Relaxed structures from a DFT study of BaTiO3 (P4mm); tetragonal perovskite structure, in tension along [110]

They can include metastable forms, forms that only their symmetry keeps from distorting, and reference structures, such as a clean host or a free molecule. Many lattices were held, and may come from another functional.

The crystal (BaTiO3), relaxed in r2SCAN with its tensile strain held at 1% and its other strains free:
{"group": "Cmm2", "cell": {"a": 5.614, "b": 5.673, "c": 4.09}, "sites": [["Ba", "2a", 0, 0, 0.0015], ["O", "2b", 0, 0.5, 0.0385], ["O", "4c", 0.25, 0.25, 0.5222], ["Ti", "2b", 0, 0.5, 0.4836]]}

The crystal (BaTiO3), relaxed in r2SCAN with its tensile strain held at 2.5% and its other strains free:
{"group": "Cmm2", "cell": {"a": 5.61, "b": 5.757, "c": 4.054}, "sites": [["Ba", "2a", 0, 0, 0.003], ["O", "2b", 0, 0.5, 0.0361], ["O", "4c", 0.25, 0.25, 0.5213], ["Ti", "2b", 0, 0.5, 0.4861]]}

The crystal (BaTiO3), relaxed in r2SCAN with its tensile strain held at 5% and its other strains free:
{"group": "Cmm2", "cell": {"a": 5.606, "b": 5.897, "c": 4.001}, "sites": [["Ba", "2a", 0, 0, 0.0051], ["O", "2b", 0, 0.5, 0.0326], ["O", "4c", 0.25, 0.25, 0.5202], ["Ti", "2b", 0, 0.5, 0.49]]}

The crystal (BaTiO3), relaxed in r2SCAN with its tensile strain held at 7.5% and its other strains free:
{"group": "Cmm2", "cell": {"a": 5.602, "b": 6.038, "c": 3.961}, "sites": [["Ba", "2a", 0, 0, 0.0061], ["O", "2b", 0, 0.5, 0.0299], ["O", "4c", 0.25, 0.25, 0.5194], ["Ti", "2b", 0, 0.5, 0.4932]]}

The crystal (BaTiO3), relaxed in r2SCAN with its tensile strain held at 10% and its other strains free:
{"group": "Cmm2", "cell": {"a": 5.603, "b": 6.178, "c": 3.92}, "sites": [["Ba", "2a", 0, 0, 0.0071], ["O", "2b", 0, 0.5, 0.0272], ["O", "4c", 0.25, 0.25, 0.5186], ["Ti", "2b", 0, 0.5, 0.4965]]}

The crystal (BaTiO3), relaxed in r2SCAN with its tensile strain held at 12.5% and its other strains free:
{"group": "Cmm2", "cell": {"a": 5.604, "b": 6.318, "c": 3.89}, "sites": [["Ba", "2a", 0, 0, 0.0079], ["O", "2b", 0, 0.5, 0.0251], ["O", "4c", 0.25, 0.25, 0.5178], ["Ti", "2b", 0, 0.5, 0.4994]]}

The crystal (BaTiO3), relaxed in r2SCAN with its tensile strain held at 15% and its other strains free:
{"group": "Cmm2", "cell": {"a": 5.61, "b": 6.459, "c": 3.855}, "sites": [["Ba", "2a", 0, 0, 0.0093], ["O", "2b", 0, 0.5, 0.0224], ["O", "4c", 0.25, 0.25, 0.5169], ["Ti", "2b", 0, 0.5, 0.5027]]}

The crystal (BaTiO3), relaxed in r2SCAN with its tensile strain held at 17.5% and its other strains free:
{"group": "Cmm2", "cell": {"a": 5.614, "b": 6.599, "c": 3.835}, "sites": [["Ba", "2a", 0, 0, 0.0102], ["O", "2b", 0, 0.5, 0.0204], ["O", "4c", 0.25, 0.25, 0.5161], ["Ti", "2b", 0, 0.5, 0.5053]]}

The crystal (BaTiO3), relaxed in r2SCAN with its tensile strain held at 20% and its other strains free:
{"group": "Cmm2", "cell": {"a": 5.621, "b": 6.74, "c": 3.815}, "sites": [["Ba", "2a", 0, 0, 0.0112], ["O", "2b", 0, 0.5, 0.0181], ["O", "4c", 0.25, 0.25, 0.5152], ["Ti", "2b", 0, 0.5, 0.5082]]}

The crystal (BaTiO3), relaxed in r2SCAN with its tensile strain held at 22.5% and its other strains free:
{"group": "Cmm2", "cell": {"a": 5.629, "b": 6.88, "c": 3.799}, "sites": [["Ba", "2a", 0, 0, 0.0123], ["O", "2b", 0, 0.5, 0.0157], ["O", "4c", 0.25, 0.25, 0.5144], ["Ti", "2b", 0, 0.5, 0.5112]]}

The crystal (BaTiO3), relaxed in r2SCAN with its tensile strain held at 25% and its other strains free:
{"group": "Cmm2", "cell": {"a": 5.64, "b": 7.021, "c": 3.782}, "sites": [["Ba", "2a", 0, 0, 0.0138], ["O", "2b", 0, 0.5, 0.0126], ["O", "4c", 0.25, 0.25, 0.5133], ["Ti", "2b", 0, 0.5, 0.5149]]}

The crystal (BaTiO3), relaxed in r2SCAN with its tensile strain held at 27.5% and its other strains free:
{"group": "Cmm2", "cell": {"a": 5.649, "b": 7.161, "c": 3.777}, "sites": [["Ba", "2a", 0, 0, 0.0152], ["O", "2b", 0, 0.5, 0.0103], ["O", "4c", 0.25, 0.25, 0.5123], ["Ti", "2b", 0, 0.5, 0.5178]]}

The crystal (BaTiO3), relaxed in r2SCAN with its tensile strain held at 30% and its other strains free:
{"group": "Cmm2", "cell": {"a": 5.663, "b": 7.301, "c": 3.766}, "sites": [["Ba", "2a", 0, 0, 0.0172], ["O", "2b", 0, 0.5, 0.0075], ["O", "4c", 0.25, 0.25, 0.5112], ["Ti", "2b", 0, 0.5, 0.5208]]}

The crystal (BaTiO3), relaxed in r2SCAN with its tensile strain held at 32.5% and its other strains free, with forces of up to 0.10 eV/Å left:
{"group": "Cmm2", "cell": {"a": 5.676, "b": 7.442, "c": 3.76}, "sites": [["Ba", "2a", 0, 0, 0.0182], ["O", "2b", 0, 0.5, 0.0069], ["O", "4c", 0.25, 0.25, 0.5108], ["Ti", "2b", 0, 0.5, 0.5213]]}

The crystal (BaTiO3), relaxed in r2SCAN with its tensile strain held at 35% and its other strains free:
{"group": "Cmm2", "cell": {"a": 5.689, "b": 7.582, "c": 3.754}, "sites": [["Ba", "2a", 0, 0, 0.018], ["O", "2b", 0, 0.5, 0.0084], ["O", "4c", 0.25, 0.25, 0.5111], ["Ti", "2b", 0, 0.5, 0.5194]]}

The crystal (BaTiO3), relaxed in r2SCAN with its tensile strain held at 37.5% and its other strains free:
{"group": "Cmm2", "cell": {"a": 5.702, "b": 7.723, "c": 3.746}, "sites": [["Ba", "2a", 0, 0, 0.0162], ["O", "2b", 0, 0.5, 0.0124], ["O", "4c", 0.25, 0.25, 0.5123], ["Ti", "2b", 0, 0.5, 0.5148]]}

The crystal (BaTiO3), relaxed in r2SCAN with its tensile strain held at 40% and its other strains free:
{"group": "Cmm2", "cell": {"a": 5.713, "b": 7.863, "c": 3.734}, "sites": [["Ba", "2a", 0, 0, 0.0142], ["O", "2b", 0, 0.5, 0.0155], ["O", "4c", 0.25, 0.25, 0.5135], ["Ti", "2b", 0, 0.5, 0.5113]]}

The crystal (BaTiO3), relaxed in r2SCAN with its tensile strain held at 45% and its other strains free:
{"group": "Cmm2", "cell": {"a": 5.729, "b": 8.144, "c": 3.735}, "sites": [["Ba", "2a", 0, 0, 0.012], ["O", "2b", 0, 0.5, 0.0148], ["O", "4c", 0.25, 0.25, 0.5143], ["Ti", "2b", 0, 0.5, 0.5126]]}

The crystal (BaTiO3), relaxed in r2SCAN with its tensile strain held at 47.5% and its other strains free:
{"group": "Cmm2", "cell": {"a": 5.731, "b": 8.284, "c": 3.736}, "sites": [["Ba", "2a", 0, 0, 0.0115], ["O", "2b", 0, 0.5, 0.0137], ["O", "4c", 0.25, 0.25, 0.5144], ["Ti", "2b", 0, 0.5, 0.5139]]}

The crystal (BaTiO3), relaxed in r2SCAN with its tensile strain held at 50% and its other strains free:
{"group": "Cmm2", "cell": {"a": 5.723, "b": 8.425, "c": 3.74}, "sites": [["Ba", "2a", 0, 0, 0.0111], ["O", "2b", 0, 0.5, 0.0135], ["O", "4c", 0.25, 0.25, 0.5146], ["Ti", "2b", 0, 0.5, 0.5141]]}

The crystal (BaTiO3), relaxed in r2SCAN with its tensile strain held at 52.5% and its other strains free:
{"group": "Cmm2", "cell": {"a": 5.717, "b": 8.565, "c": 3.742}, "sites": [["Ba", "2a", 0, 0, 0.0109], ["O", "2b", 0, 0.5, 0.0136], ["O", "4c", 0.25, 0.25, 0.5148], ["Ti", "2b", 0, 0.5, 0.5139]]}

The crystal (BaTiO3), relaxed in r2SCAN with its tensile strain held at 42.5% and its other strains free:
{"group": "Cmm2", "cell": {"a": 5.722, "b": 8.003, "c": 3.736}, "sites": [["Ba", "2a", 0, 0, 0.0149], ["O", "2b", 0, 0.5, 0.0137], ["O", "4c", 0.25, 0.25, 0.5129], ["Ti", "2b", 0, 0.5, 0.5135]]}

The crystal (BaTiO3), relaxed in PBEsol with its tensile strain held at 1% and its other strains free:
{"group": "Cmm2", "cell": {"a": 5.59, "b": 5.651, "c": 4.024}, "sites": [["Ba", "2a", 0, 0, 0.004], ["O", "2b", 0, 0.5, 0.0316], ["O", "4c", 0.25, 0.25, 0.5215], ["Ti", "2b", 0, 0.5, 0.4894]]}

The crystal (BaTiO3), relaxed in PBEsol with its tensile strain held at 2.5% and its other strains free:
{"group": "Cmm2", "cell": {"a": 5.582, "b": 5.735, "c": 3.994}, "sites": [["Ba", "2a", 0, 0, 0.0054], ["O", "2b", 0, 0.5, 0.0295], ["O", "4c", 0.25, 0.25, 0.5206], ["Ti", "2b", 0, 0.5, 0.492]]}

The crystal (BaTiO3), relaxed in PBEsol with its tensile strain held at 5% and its other strains free:
{"group": "Cmm2", "cell": {"a": 5.571, "b": 5.875, "c": 3.952}, "sites": [["Ba", "2a", 0, 0, 0.0069], ["O", "2b", 0, 0.5, 0.0264], ["O", "4c", 0.25, 0.25, 0.5192], ["Ti", "2b", 0, 0.5, 0.4962]]}

The crystal (BaTiO3), relaxed in PBEsol with its tensile strain held at 7.5% and its other strains free:
{"group": "Cmm2", "cell": {"a": 5.563, "b": 6.015, "c": 3.913}, "sites": [["Ba", "2a", 0, 0, 0.0083], ["O", "2b", 0, 0.5, 0.0233], ["O", "4c", 0.25, 0.25, 0.5181], ["Ti", "2b", 0, 0.5, 0.5003]]}

The crystal (BaTiO3), relaxed in PBEsol with its tensile strain held at 10% and its other strains free:
{"group": "Cmm2", "cell": {"a": 5.558, "b": 6.154, "c": 3.882}, "sites": [["Ba", "2a", 0, 0, 0.0096], ["O", "2b", 0, 0.5, 0.0204], ["O", "4c", 0.25, 0.25, 0.5169], ["Ti", "2b", 0, 0.5, 0.5042]]}

The crystal (BaTiO3), relaxed in PBEsol with its tensile strain held at 12.5% and its other strains free:
{"group": "Cmm2", "cell": {"a": 5.556, "b": 6.294, "c": 3.853}, "sites": [["Ba", "2a", 0, 0, 0.0112], ["O", "2b", 0, 0.5, 0.0174], ["O", "4c", 0.25, 0.25, 0.5155], ["Ti", "2b", 0, 0.5, 0.5083]]}

The crystal (BaTiO3), relaxed in PBEsol with its tensile strain held at 15% and its other strains free:
{"group": "Cmm2", "cell": {"a": 5.553, "b": 6.434, "c": 3.835}, "sites": [["Ba", "2a", 0, 0, 0.0128], ["O", "2b", 0, 0.5, 0.0148], ["O", "4c", 0.25, 0.25, 0.5141], ["Ti", "2b", 0, 0.5, 0.5122]]}

The crystal (BaTiO3), relaxed in PBEsol with its tensile strain held at 17.5% and its other strains free:
{"group": "Cmm2", "cell": {"a": 5.555, "b": 6.574, "c": 3.814}, "sites": [["Ba", "2a", 0, 0, 0.0146], ["O", "2b", 0, 0.5, 0.0121], ["O", "4c", 0.25, 0.25, 0.5129], ["Ti", "2b", 0, 0.5, 0.5155]]}

The crystal (BaTiO3), relaxed in PBEsol with its tensile strain held at 20% and its other strains free:
{"group": "Cmm2", "cell": {"a": 5.553, "b": 6.714, "c": 3.804}, "sites": [["Ba", "2a", 0, 0, 0.0155], ["O", "2b", 0, 0.5, 0.0108], ["O", "4c", 0.25, 0.25, 0.5121], ["Ti", "2b", 0, 0.5, 0.5175]]}

The crystal (BaTiO3), relaxed in PBEsol with its tensile strain held at 22.5% and its other strains free:
{"group": "Cmm2", "cell": {"a": 5.562, "b": 6.854, "c": 3.786}, "sites": [["Ba", "2a", 0, 0, 0.0162], ["O", "2b", 0, 0.5, 0.0098], ["O", "4c", 0.25, 0.25, 0.5117], ["Ti", "2b", 0, 0.5, 0.5185]]}

The crystal (BaTiO3), relaxed in PBEsol with its tensile strain held at 25% and its other strains free:
{"group": "Cmm2", "cell": {"a": 5.566, "b": 6.994, "c": 3.779}, "sites": [["Ba", "2a", 0, 0, 0.016], ["O", "2b", 0, 0.5, 0.0108], ["O", "4c", 0.25, 0.25, 0.5121], ["Ti", "2b", 0, 0.5, 0.5171]]}

The crystal (BaTiO3), relaxed in PBEsol with its tensile strain held at 27.5% and its other strains free:
{"group": "Cmm2", "cell": {"a": 5.576, "b": 7.134, "c": 3.762}, "sites": [["Ba", "2a", 0, 0, 0.0157], ["O", "2b", 0, 0.5, 0.0115], ["O", "4c", 0.25, 0.25, 0.5124], ["Ti", "2b", 0, 0.5, 0.516]]}

The crystal (BaTiO3), relaxed in PBEsol with its tensile strain held at 30% and its other strains free:
{"group": "Cmm2", "cell": {"a": 5.584, "b": 7.273, "c": 3.755}, "sites": [["Ba", "2a", 0, 0, 0.0147], ["O", "2b", 0, 0.5, 0.0133], ["O", "4c", 0.25, 0.25, 0.5131], ["Ti", "2b", 0, 0.5, 0.5137]]}

The crystal (BaTiO3), relaxed in PBEsol with its tensile strain held at 32.5% and its other strains free:
{"group": "Cmm2", "cell": {"a": 5.595, "b": 7.413, "c": 3.743}, "sites": [["Ba", "2a", 0, 0, 0.0136], ["O", "2b", 0, 0.5, 0.0146], ["O", "4c", 0.25, 0.25, 0.5138], ["Ti", "2b", 0, 0.5, 0.5123]]}

The crystal (BaTiO3), relaxed in PBEsol with its tensile strain held at 35% and its other strains free:
{"group": "Cmm2", "cell": {"a": 5.599, "b": 7.553, "c": 3.743}, "sites": [["Ba", "2a", 0, 0, 0.0121], ["O", "2b", 0, 0.5, 0.0153], ["O", "4c", 0.25, 0.25, 0.5145], ["Ti", "2b", 0, 0.5, 0.5116]]}

The crystal (BaTiO3), relaxed in PBEsol with its tensile strain held at 37.5% and its other strains free:
{"group": "Cmm2", "cell": {"a": 5.609, "b": 7.693, "c": 3.734}, "sites": [["Ba", "2a", 0, 0, 0.0114], ["O", "2b", 0, 0.5, 0.0148], ["O", "4c", 0.25, 0.25, 0.5146], ["Ti", "2b", 0, 0.5, 0.5125]]}

The crystal (BaTiO3), relaxed in PBEsol with its tensile strain held at 40% and its other strains free:
{"group": "Cmm2", "cell": {"a": 5.61, "b": 7.833, "c": 3.739}, "sites": [["Ba", "2a", 0, 0, 0.0111], ["O", "2b", 0, 0.5, 0.0143], ["O", "4c", 0.25, 0.25, 0.5148], ["Ti", "2b", 0, 0.5, 0.513]]}

The crystal (BaTiO3), relaxed in PBEsol with its tensile strain held at 45% and its other strains free:
{"group": "Cmm2", "cell": {"a": 5.605, "b": 8.113, "c": 3.739}, "sites": [["Ba", "2a", 0, 0, 0.0115], ["O", "2b", 0, 0.5, 0.0135], ["O", "4c", 0.25, 0.25, 0.5147], ["Ti", "2b", 0, 0.5, 0.5136]]}

The crystal (BaTiO3), relaxed in PBEsol with its tensile strain held at 47.5% and its other strains free:
{"group": "Cmm2", "cell": {"a": 5.599, "b": 8.253, "c": 3.734}, "sites": [["Ba", "2a", 0, 0, 0.0122], ["O", "2b", 0, 0.5, 0.0131], ["O", "4c", 0.25, 0.25, 0.5144], ["Ti", "2b", 0, 0.5, 0.514]]}

The crystal (BaTiO3), relaxed in PBEsol with its tensile strain held at 50% and its other strains free:
{"group": "Cmm2", "cell": {"a": 5.587, "b": 8.392, "c": 3.741}, "sites": [["Ba", "2a", 0, 0, 0.0123], ["O", "2b", 0, 0.5, 0.0139], ["O", "4c", 0.25, 0.25, 0.5144], ["Ti", "2b", 0, 0.5, 0.5129]]}

The crystal (BaTiO3), relaxed in PBEsol with its tensile strain held at 52.5% and its other strains free:
{"group": "Cmm2", "cell": {"a": 5.57, "b": 8.532, "c": 3.739}, "sites": [["Ba", "2a", 0, 0, 0.0132], ["O", "2b", 0, 0.5, 0.0132], ["O", "4c", 0.25, 0.25, 0.5139], ["Ti", "2b", 0, 0.5, 0.5137]]}

The crystal (BaTiO3), relaxed in PBEsol with its tensile strain held at 42.5% and its other strains free:
{"group": "Cmm2", "cell": {"a": 5.604, "b": 7.973, "c": 3.735}, "sites": [["Ba", "2a", 0, 0, 0.0134], ["O", "2b", 0, 0.5, 0.0138], ["O", "4c", 0.25, 0.25, 0.5137], ["Ti", "2b", 0, 0.5, 0.5135]]}

The crystal (BaTiO3), relaxed in RPBE with its tensile strain held at 1% and its other strains free:
{"group": "Cmm2", "cell": {"a": 5.649, "b": 5.695, "c": 4.371}, "sites": [["Ba", "2a", 0, 0, 0.9816], ["O", "2b", 0, 0.5, 0.0592], ["O", "4c", 0.25, 0.25, 0.5292], ["Ti", "2b", 0, 0.5, 0.4689]]}

The crystal (BaTiO3), relaxed in RPBE with its tensile strain held at 2.5% and its other strains free:
{"group": "Cmm2", "cell": {"a": 5.656, "b": 5.78, "c": 4.298}, "sites": [["Ba", "2a", 0, 0, 0.9869], ["O", "2b", 0, 0.5, 0.0548], ["O", "4c", 0.25, 0.25, 0.5272], ["Ti", "2b", 0, 0.5, 0.4719]]}

The crystal (BaTiO3), relaxed in RPBE with its tensile strain held at 5% and its other strains free:
{"group": "Cmm2", "cell": {"a": 5.664, "b": 5.921, "c": 4.207}, "sites": [["Ba", "2a", 0, 0, 0.9923], ["O", "2b", 0, 0.5, 0.0494], ["O", "4c", 0.25, 0.25, 0.5251], ["Ti", "2b", 0, 0.5, 0.4761]]}

The crystal (BaTiO3), relaxed in RPBE with its tensile strain held at 7.5% and its other strains free:
{"group": "Cmm2", "cell": {"a": 5.671, "b": 6.062, "c": 4.134}, "sites": [["Ba", "2a", 0, 0, 0.9958], ["O", "2b", 0, 0.5, 0.045], ["O", "4c", 0.25, 0.25, 0.5237], ["Ti", "2b", 0, 0.5, 0.4799]]}

The crystal (BaTiO3), relaxed in RPBE with its tensile strain held at 10% and its other strains free:
{"group": "Cmm2", "cell": {"a": 5.682, "b": 6.202, "c": 4.071}, "sites": [["Ba", "2a", 0, 0, 0.9981], ["O", "2b", 0, 0.5, 0.0409], ["O", "4c", 0.25, 0.25, 0.5227], ["Ti", "2b", 0, 0.5, 0.4835]]}

The crystal (BaTiO3), relaxed in RPBE with its tensile strain held at 12.5% and its other strains free:
{"group": "Cmm2", "cell": {"a": 5.69, "b": 6.343, "c": 4.023}, "sites": [["Ba", "2a", 0, 0, 0.9994], ["O", "2b", 0, 0.5, 0.0379], ["O", "4c", 0.25, 0.25, 0.5221], ["Ti", "2b", 0, 0.5, 0.4865]]}

The crystal (BaTiO3), relaxed in RPBE with its tensile strain held at 15% and its other strains free:
{"group": "Cmm2", "cell": {"a": 5.698, "b": 6.484, "c": 3.985}, "sites": [["Ba", "2a", 0, 0, 0.0003], ["O", "2b", 0, 0.5, 0.0358], ["O", "4c", 0.25, 0.25, 0.5215], ["Ti", "2b", 0, 0.5, 0.489]]}

The crystal (BaTiO3), relaxed in RPBE with its tensile strain held at 17.5% and its other strains free:
{"group": "Cmm2", "cell": {"a": 5.708, "b": 6.625, "c": 3.956}, "sites": [["Ba", "2a", 0, 0, 0.0007], ["O", "2b", 0, 0.5, 0.0343], ["O", "4c", 0.25, 0.25, 0.5211], ["Ti", "2b", 0, 0.5, 0.4908]]}

The crystal (BaTiO3), relaxed in RPBE with its tensile strain held at 20% and its other strains free:
{"group": "Cmm2", "cell": {"a": 5.722, "b": 6.766, "c": 3.926}, "sites": [["Ba", "2a", 0, 0, 0.0015], ["O", "2b", 0, 0.5, 0.0329], ["O", "4c", 0.25, 0.25, 0.5207], ["Ti", "2b", 0, 0.5, 0.4922]]}

The crystal (BaTiO3), relaxed in RPBE with its tensile strain held at 22.5% and its other strains free:
{"group": "Cmm2", "cell": {"a": 5.736, "b": 6.907, "c": 3.909}, "sites": [["Ba", "2a", 0, 0, 0.0014], ["O", "2b", 0, 0.5, 0.032], ["O", "4c", 0.25, 0.25, 0.5206], ["Ti", "2b", 0, 0.5, 0.4933]]}

The crystal (BaTiO3), relaxed in RPBE with its tensile strain held at 25% and its other strains free:
{"group": "Cmm2", "cell": {"a": 5.749, "b": 7.048, "c": 3.888}, "sites": [["Ba", "2a", 0, 0, 0.0015], ["O", "2b", 0, 0.5, 0.0307], ["O", "4c", 0.25, 0.25, 0.5204], ["Ti", "2b", 0, 0.5, 0.4949]]}

The crystal (BaTiO3), relaxed in RPBE with its tensile strain held at 27.5% and its other strains free:
{"group": "Cmm2", "cell": {"a": 5.766, "b": 7.189, "c": 3.865}, "sites": [["Ba", "2a", 0, 0, 0.0018], ["O", "2b", 0, 0.5, 0.0289], ["O", "4c", 0.25, 0.25, 0.5201], ["Ti", "2b", 0, 0.5, 0.497]]}

The crystal (BaTiO3), relaxed in RPBE with its tensile strain held at 30% and its other strains free:
{"group": "Cmm2", "cell": {"a": 5.783, "b": 7.33, "c": 3.844}, "sites": [["Ba", "2a", 0, 0, 0.002], ["O", "2b", 0, 0.5, 0.0269], ["O", "4c", 0.25, 0.25, 0.5198], ["Ti", "2b", 0, 0.5, 0.4995]]}

The crystal (BaTiO3), relaxed in RPBE with its tensile strain held at 32.5% and its other strains free:
{"group": "Cmm2", "cell": {"a": 5.797, "b": 7.471, "c": 3.835}, "sites": [["Ba", "2a", 0, 0, 0.0018], ["O", "2b", 0, 0.5, 0.0254], ["O", "4c", 0.25, 0.25, 0.5196], ["Ti", "2b", 0, 0.5, 0.5017]]}

The crystal (BaTiO3), relaxed in RPBE with its tensile strain held at 35% and its other strains free:
{"group": "Cmm2", "cell": {"a": 5.817, "b": 7.612, "c": 3.819}, "sites": [["Ba", "2a", 0, 0, 0.003], ["O", "2b", 0, 0.5, 0.0232], ["O", "4c", 0.25, 0.25, 0.519], ["Ti", "2b", 0, 0.5, 0.5039]]}

The crystal (BaTiO3), relaxed in RPBE with its tensile strain held at 37.5% and its other strains free:
{"group": "Cmm2", "cell": {"a": 5.832, "b": 7.753, "c": 3.816}, "sites": [["Ba", "2a", 0, 0, 0.004], ["O", "2b", 0, 0.5, 0.0218], ["O", "4c", 0.25, 0.25, 0.5184], ["Ti", "2b", 0, 0.5, 0.5054]]}

The crystal (BaTiO3), relaxed in RPBE with its tensile strain held at 40% and its other strains free:
{"group": "Cmm2", "cell": {"a": 5.851, "b": 7.894, "c": 3.798}, "sites": [["Ba", "2a", 0, 0, 0.0072], ["O", "2b", 0, 0.5, 0.0194], ["O", "4c", 0.25, 0.25, 0.5171], ["Ti", "2b", 0, 0.5, 0.5073]]}

The crystal (BaTiO3), relaxed in RPBE with its tensile strain held at 45% and its other strains free:
{"group": "Cmm2", "cell": {"a": 5.867, "b": 8.176, "c": 3.799}, "sites": [["Ba", "2a", 0, 0, 0.0107], ["O", "2b", 0, 0.5, 0.0174], ["O", "4c", 0.25, 0.25, 0.5152], ["Ti", "2b", 0, 0.5, 0.5094]]}

The crystal (BaTiO3), relaxed in RPBE with its tensile strain held at 47.5% and its other strains free:
{"group": "Cmm2", "cell": {"a": 5.866, "b": 8.317, "c": 3.801}, "sites": [["Ba", "2a", 0, 0, 0.0118], ["O", "2b", 0, 0.5, 0.0165], ["O", "4c", 0.25, 0.25, 0.5146], ["Ti", "2b", 0, 0.5, 0.5105]]}

The crystal (BaTiO3), relaxed in RPBE with its tensile strain held at 50% and its other strains free:
{"group": "Cmm2", "cell": {"a": 5.862, "b": 8.458, "c": 3.797}, "sites": [["Ba", "2a", 0, 0, 0.0129], ["O", "2b", 0, 0.5, 0.0149], ["O", "4c", 0.25, 0.25, 0.514], ["Ti", "2b", 0, 0.5, 0.5121]]}

The crystal (BaTiO3), relaxed in RPBE with its tensile strain held at 52.5% and its other strains free:
{"group": "Cmm2", "cell": {"a": 5.856, "b": 8.599, "c": 3.803}, "sites": [["Ba", "2a", 0, 0, 0.0127], ["O", "2b", 0, 0.5, 0.014], ["O", "4c", 0.25, 0.25, 0.5139], ["Ti", "2b", 0, 0.5, 0.5135]]}

The crystal (BaTiO3), relaxed in RPBE with its tensile strain held at 42.5% and its other strains free:
{"group": "Cmm2", "cell": {"a": 5.858, "b": 8.035, "c": 3.801}, "sites": [["Ba", "2a", 0, 0, 0.0091], ["O", "2b", 0, 0.5, 0.0193], ["O", "4c", 0.25, 0.25, 0.5161], ["Ti", "2b", 0, 0.5, 0.5074]]}
